Relaxed structures from a DFT study of SiCl3OC(CH3)(CHC(CH3)(O)) adsorbed on Si-terminated PtSi(011) (axes b < a < c)

They can include metastable forms and reference structures, such as a clean host or a free molecule. Learned potentials proposed many of the starting structures, and made any amorphous part.

A slab (C5Cl3H7O2Pt48Si49), relaxed in rev-vdW-DF2 with the first 48 atoms held:
114
Lattice="13.2958 0 0 -5.9615 11.8844 0 0 0 27.5" pbc="T T F"
Si 6.135 1.099 6
Si 12.101 1.52 6
Si 1.321 4.07 6
Si 7.286 4.491 6
Si -3.494 7.041 6
Si 2.472 7.462 6
Si 4.988 10.012 6
Si -2.342 10.433 6
Pt 3.877 0.831 6.859
Pt 8.06 2.352 6.859
Pt -0.938 3.802 6.859
Pt 3.245 5.323 6.859
Pt 7.544 6.773 6.859
Pt -1.569 8.294 6.859
Pt 2.729 9.744 6.859
Pt 6.912 11.265 6.859
Pt 10.164 0.376 7.21
Pt 1.167 1.826 7.21
Pt 5.35 3.347 7.21
Pt 9.648 4.797 7.21
Pt 0.535 6.318 7.21
Pt 4.834 7.768 7.21
Pt -4.279 9.289 7.21
Pt 0.019 10.739 7.21
Si 7.906 0.108 8.069
Si 10.422 2.658 8.069
Si 3.091 3.079 8.069
Si 5.607 5.629 8.069
Si -1.723 6.051 8.069
Si 0.793 8.601 8.069
Si 6.758 9.022 8.069
Si -4.021 11.572 8.069
Si 4.608 0.151 9.099
Si 7.124 2.701 9.099
Si -0.206 3.122 9.099
Si 2.31 5.672 9.099
Si 8.275 6.093 9.099
Si -2.505 8.643 9.099
Si 3.461 9.065 9.099
Si 5.977 11.615 9.099
Pt 0.567 0.984 9.958
Pt 4.866 2.433 9.958
Pt 9.049 3.955 9.958
Pt 0.051 5.405 9.958
Pt 4.234 6.926 9.958
Pt 8.533 8.376 9.958
Pt -0.58 9.897 9.958
Pt 3.719 11.347 9.958
Pt 6.947 0.469 10.274
Pt 11.173 1.968 10.265
Pt 2.136 3.442 10.263
Pt 6.361 4.941 10.267
Pt -2.689 6.409 10.257
Pt 1.562 7.908 10.262
Pt 5.804 9.383 10.266
Pt -3.273 10.885 10.26
Si -0.694 7.6 11.037
Si 2.844 1.3 11.126
Si 8.941 1.639 11.124
Si -1.971 4.266 11.108
Si 4.13 4.607 11.125
Si 6.508 7.241 11.127
Si 1.711 10.218 11.12
Si 7.791 10.553 11.118
Si -0.424 1.219 12.289
Si 5.536 1.632 12.297
Si 8.043 4.182 12.295
Si 0.728 4.597 12.293
Si 3.231 7.167 12.283
Si 9.176 7.572 12.279
Si -1.593 10.153 12.283
Si 4.39 10.563 12.287
Pt 10.552 0.985 13.044
Pt 5.72 3.951 13.044
Pt 0.883 6.918 12.998
Pt 5.205 8.368 13.047
Pt -3.913 9.887 13.031
Pt 1.548 2.425 13.065
Pt 10.028 5.377 13.072
Pt -1.804 7.849 13.103
Pt 0.385 11.306 13.098
Pt 3.575 0.428 13.212
Pt 7.828 1.876 13.208
Pt -1.23 3.408 13.2
Pt 3.021 4.878 13.208
Pt 7.246 6.363 13.209
Pt 2.441 9.351 13.214
Pt 6.688 10.807 13.203
Si 9.773 3.13 14.132
Si -1.007 5.736 14.098
Si 0.178 9.017 14.095
Si 1.29 0.155 14.172
Si 3.823 2.722 14.171
Si 4.965 6.117 14.173
Si 7.48 8.655 14.177
Si 2.688 11.627 14.173
O -0.059 8.913 15.748
C -0.853 5.907 16.047
H -2.358 10.271 15.954
H 1.174 6.684 16.132
H 1.056 4.907 16.249
C -1.253 8.47 16.298
C -1.6 7.165 16.4
C 0.585 5.855 16.547
O -1.544 4.734 16.551
H -2.613 7.008 16.778
C -2.11 9.588 16.786
H -3.042 9.221 17.234
Cl 8.801 5.088 17.271
H -1.556 10.18 17.532
H 0.593 5.933 17.645
Si 10.687 4.413 17.724
Cl 10.625 2.382 17.868
Cl -2.058 5.233 19.515

A slab (C5Cl3H7O2Pt48Si49), relaxed in rev-vdW-DF2 with the first 48 atoms held:
114
Lattice="13.2958 0 0 -5.9615 11.8844 0 0 0 27.5" pbc="T T F"
Si 6.135 1.099 6
Si 12.101 1.52 6
Si 1.321 4.07 6
Si 7.286 4.491 6
Si -3.494 7.041 6
Si 2.472 7.462 6
Si 4.988 10.012 6
Si -2.342 10.433 6
Pt 3.877 0.831 6.859
Pt 8.06 2.352 6.859
Pt -0.938 3.802 6.859
Pt 3.245 5.323 6.859
Pt 7.544 6.773 6.859
Pt -1.569 8.294 6.859
Pt 2.729 9.744 6.859
Pt 6.912 11.265 6.859
Pt 10.164 0.376 7.21
Pt 1.167 1.826 7.21
Pt 5.35 3.347 7.21
Pt 9.648 4.797 7.21
Pt 0.535 6.318 7.21
Pt 4.834 7.768 7.21
Pt -4.279 9.289 7.21
Pt 0.019 10.739 7.21
Si 7.906 0.108 8.069
Si 10.422 2.658 8.069
Si 3.091 3.079 8.069
Si 5.607 5.629 8.069
Si -1.723 6.051 8.069
Si 0.793 8.601 8.069
Si 6.758 9.022 8.069
Si -4.021 11.572 8.069
Si 4.608 0.151 9.099
Si 7.124 2.701 9.099
Si -0.206 3.122 9.099
Si 2.31 5.672 9.099
Si 8.275 6.093 9.099
Si -2.505 8.643 9.099
Si 3.461 9.065 9.099
Si 5.977 11.615 9.099
Pt 0.567 0.984 9.958
Pt 4.866 2.433 9.958
Pt 9.049 3.955 9.958
Pt 0.051 5.405 9.958
Pt 4.234 6.926 9.958
Pt 8.533 8.376 9.958
Pt -0.58 9.897 9.958
Pt 3.719 11.347 9.958
Pt 6.941 0.485 10.263
Pt 11.174 1.963 10.274
Pt 2.138 3.445 10.268
Pt 6.358 4.938 10.266
Pt -2.677 6.413 10.265
Pt 1.546 7.898 10.256
Pt 5.809 9.382 10.26
Pt -3.269 10.88 10.263
Si 1.716 10.214 11.037
Si 2.84 1.3 11.125
Si 8.94 1.654 11.12
Si -1.97 4.27 11.124
Si 4.128 4.607 11.127
Si 6.514 7.238 11.117
Si -0.691 7.579 11.108
Si 7.795 10.552 11.126
Si -0.449 1.223 12.297
Si 5.532 1.644 12.283
Si 8.048 4.204 12.287
Si 0.706 4.606 12.294
Si 3.229 7.14 12.279
Si 9.188 7.595 12.289
Si -1.605 10.139 12.293
Si 4.403 10.557 12.282
Pt 1.542 2.427 13.044
Pt 5.72 3.947 13.047
Pt 10.02 5.416 13.043
Pt 5.205 8.363 13.03
Pt 0.4 11.318 13.001
Pt 10.507 0.957 13.097
Pt 0.885 6.917 13.069
Pt 2.438 9.335 13.102
Pt -3.913 9.898 13.064
Pt 3.581 0.43 13.208
Pt 7.838 1.918 13.214
Pt -1.258 3.381 13.208
Pt 3.013 4.872 13.209
Pt 7.235 6.366 13.203
Pt -1.789 7.856 13.2
Pt 6.689 10.815 13.212
Si -1.01 5.682 14.131
Si 0.193 9.096 14.1
Si 2.594 11.63 14.094
Si 1.294 0.181 14.172
Si 3.817 2.723 14.173
Si 9.762 3.159 14.173
Si 4.957 6.11 14.177
Si 7.469 8.65 14.172
O 2.612 11.37 15.747
H 4.868 9.944 15.937
C 0.294 9.296 16.05
H 0.065 11.454 16.148
C 2.761 10.103 16.289
H -1.464 10.54 16.276
C 1.757 9.2 16.39
O -0.432 8.144 16.555
C -0.402 10.551 16.564
H 2.08 8.225 16.76
C 4.15 9.844 16.77
Cl 1.241 5.669 17.219
H 4.249 8.842 17.206
H 4.426 10.598 17.524
Si -0.212 7.035 17.71
H -0.325 10.588 17.662
Cl -1.988 6.051 17.871
Cl 0.296 7.878 19.504

A slab (C5Cl3H7O2Pt48Si49), relaxed in rev-vdW-DF2 with the first 48 atoms held:
114
Lattice="13.2958 0 0 -5.9615 11.8844 0 0 0 27.5" pbc="T T F"
Si 6.135 1.099 6
Si 12.101 1.52 6
Si 1.321 4.07 6
Si 7.286 4.491 6
Si -3.494 7.041 6
Si 2.472 7.462 6
Si 4.988 10.012 6
Si -2.342 10.433 6
Pt 3.877 0.831 6.859
Pt 8.06 2.352 6.859
Pt -0.938 3.802 6.859
Pt 3.245 5.323 6.859
Pt 7.544 6.773 6.859
Pt -1.569 8.294 6.859
Pt 2.729 9.744 6.859
Pt 6.912 11.265 6.859
Pt 10.164 0.376 7.21
Pt 1.167 1.826 7.21
Pt 5.35 3.347 7.21
Pt 9.648 4.797 7.21
Pt 0.535 6.318 7.21
Pt 4.834 7.768 7.21
Pt -4.279 9.289 7.21
Pt 0.019 10.739 7.21
Si 7.906 0.108 8.069
Si 10.422 2.658 8.069
Si 3.091 3.079 8.069
Si 5.607 5.629 8.069
Si -1.723 6.051 8.069
Si 0.793 8.601 8.069
Si 6.758 9.022 8.069
Si -4.021 11.572 8.069
Si 4.608 0.151 9.099
Si 7.124 2.701 9.099
Si -0.206 3.122 9.099
Si 2.31 5.672 9.099
Si 8.275 6.093 9.099
Si -2.505 8.643 9.099
Si 3.461 9.065 9.099
Si 5.977 11.615 9.099
Pt 0.567 0.984 9.958
Pt 4.866 2.433 9.958
Pt 9.049 3.955 9.958
Pt 0.051 5.405 9.958
Pt 4.234 6.926 9.958
Pt 8.533 8.376 9.958
Pt -0.58 9.897 9.958
Pt 3.719 11.347 9.958
Pt 6.948 0.473 10.274
Pt 11.174 1.967 10.267
Pt 2.135 3.441 10.263
Pt 6.361 4.941 10.267
Pt -2.686 6.409 10.269
Pt 1.564 7.905 10.252
Pt 5.804 9.383 10.267
Pt -3.273 10.885 10.261
Si -0.689 7.598 11.04
Si 2.843 1.3 11.127
Si 8.942 1.643 11.124
Si -1.976 4.264 11.116
Si 4.13 4.606 11.122
Si 6.507 7.241 11.126
Si 1.706 10.217 11.109
Si 7.792 10.553 11.12
Si -0.434 1.227 12.291
Si 5.529 1.637 12.295
Si 8.047 4.186 12.298
Si 0.725 4.592 12.292
Si 3.228 7.164 12.283
Si 9.17 7.574 12.28
Si -1.596 10.151 12.283
Si 4.387 10.563 12.285
Pt 10.544 0.988 13.049
Pt 5.718 3.954 13.046
Pt 0.876 6.913 12.987
Pt 5.201 8.369 13.046
Pt -3.915 9.889 13.041
Pt 1.541 2.425 13.063
Pt 10.021 5.381 13.105
Pt -1.813 7.848 13.102
Pt 0.379 11.312 13.078
Pt 3.571 0.429 13.214
Pt 7.823 1.883 13.202
Pt -1.243 3.42 13.219
Pt 3.021 4.875 13.204
Pt 7.241 6.365 13.21
Pt 2.43 9.344 13.193
Pt 6.682 10.811 13.2
Si -1.022 5.754 14.098
Si 0.156 9.023 14.101
Si 2.67 11.622 14.139
Si 1.288 0.154 14.171
Si 3.825 2.72 14.173
Si 9.759 3.127 14.166
Si 4.959 6.119 14.175
Si 7.471 8.659 14.175
O -0.819 5.867 15.755
H 1.503 4.553 16.019
H -2.087 8.09 16.106
C -0.06 8.873 16.052
H -1.981 9.872 16.161
C 0.348 6.323 16.35
C 0.676 7.628 16.466
C -1.514 8.938 16.506
O 0.611 10.063 16.542
C 1.203 5.21 16.855
H 1.666 7.799 16.892
H 2.107 5.584 17.351
Cl 3.522 9.728 17.429
H 0.63 4.588 17.562
H -1.553 8.897 17.606
Cl 7.651 0.58 17.805
Si 1.62 10.43 17.751
Cl 0.971 9.695 19.546

A slab (C5Cl3H7O2Pt48Si49), relaxed in rev-vdW-DF2 with the first 48 atoms held:
114
Lattice="13.2958 0 0 -5.9615 11.8844 0 0 0 27.5" pbc="T T F"
Si 6.135 1.099 6
Si 12.101 1.52 6
Si 1.321 4.07 6
Si 7.286 4.491 6
Si -3.494 7.041 6
Si 2.472 7.462 6
Si 4.988 10.012 6
Si -2.342 10.433 6
Pt 3.877 0.831 6.859
Pt 8.06 2.352 6.859
Pt -0.938 3.802 6.859
Pt 3.245 5.323 6.859
Pt 7.544 6.773 6.859
Pt -1.569 8.294 6.859
Pt 2.729 9.744 6.859
Pt 6.912 11.265 6.859
Pt 10.164 0.376 7.21
Pt 1.167 1.826 7.21
Pt 5.35 3.347 7.21
Pt 9.648 4.797 7.21
Pt 0.535 6.318 7.21
Pt 4.834 7.768 7.21
Pt -4.279 9.289 7.21
Pt 0.019 10.739 7.21
Si 7.906 0.108 8.069
Si 10.422 2.658 8.069
Si 3.091 3.079 8.069
Si 5.607 5.629 8.069
Si -1.723 6.051 8.069
Si 0.793 8.601 8.069
Si 6.758 9.022 8.069
Si -4.021 11.572 8.069
Si 4.608 0.151 9.099
Si 7.124 2.701 9.099
Si -0.206 3.122 9.099
Si 2.31 5.672 9.099
Si 8.275 6.093 9.099
Si -2.505 8.643 9.099
Si 3.461 9.065 9.099
Si 5.977 11.615 9.099
Pt 0.567 0.984 9.958
Pt 4.866 2.433 9.958
Pt 9.049 3.955 9.958
Pt 0.051 5.405 9.958
Pt 4.234 6.926 9.958
Pt 8.533 8.376 9.958
Pt -0.58 9.897 9.958
Pt 3.719 11.347 9.958
Pt 6.948 0.473 10.273
Pt 11.174 1.967 10.267
Pt 2.135 3.441 10.263
Pt 6.361 4.941 10.267
Pt -2.686 6.409 10.268
Pt 1.564 7.905 10.253
Pt 5.804 9.383 10.267
Pt -3.273 10.885 10.261
Si -0.689 7.598 11.039
Si 2.843 1.3 11.126
Si 8.942 1.643 11.124
Si -1.976 4.264 11.117
Si 4.13 4.606 11.122
Si 6.506 7.241 11.126
Si 1.706 10.217 11.109
Si 7.791 10.553 11.12
Si -0.434 1.228 12.291
Si 5.529 1.638 12.295
Si 8.046 4.186 12.298
Si 0.725 4.593 12.292
Si 3.228 7.165 12.283
Si 9.169 7.574 12.28
Si -1.597 10.152 12.283
Si 4.387 10.563 12.286
Pt 10.544 0.989 13.05
Pt 5.717 3.954 13.046
Pt 0.876 6.914 12.988
Pt 5.2 8.37 13.046
Pt -3.916 9.889 13.041
Pt 1.541 2.425 13.063
Pt 10.021 5.381 13.105
Pt -1.814 7.848 13.1
Pt 0.378 11.313 13.076
Pt 3.571 0.43 13.214
Pt 7.822 1.883 13.202
Pt -1.242 3.421 13.22
Pt 3.021 4.876 13.204
Pt 7.241 6.366 13.21
Pt 2.429 9.345 13.195
Pt 6.682 10.811 13.2
Si -1.022 5.755 14.099
Si 0.153 9.024 14.099
Si 2.669 11.622 14.14
Si 1.287 0.154 14.171
Si 3.824 2.721 14.173
Si 9.759 3.127 14.166
Si 4.958 6.119 14.175
Si 7.471 8.659 14.175
O -0.82 5.87 15.756
H 1.512 4.571 16.025
C -0.075 8.88 16.049
H -2.099 8.087 16.093
H -2.003 9.87 16.142
C 0.343 6.333 16.353
C 0.664 7.64 16.469
C -1.533 8.94 16.493
O 0.586 10.075 16.539
C 1.204 5.225 16.861
H 1.652 7.817 16.899
H 2.103 5.606 17.361
Cl 3.485 9.764 17.467
H 0.632 4.599 17.564
H -1.579 8.902 17.593
Cl 7.59 0.606 17.808
Si 1.574 10.454 17.761
Cl 0.907 9.721 19.55
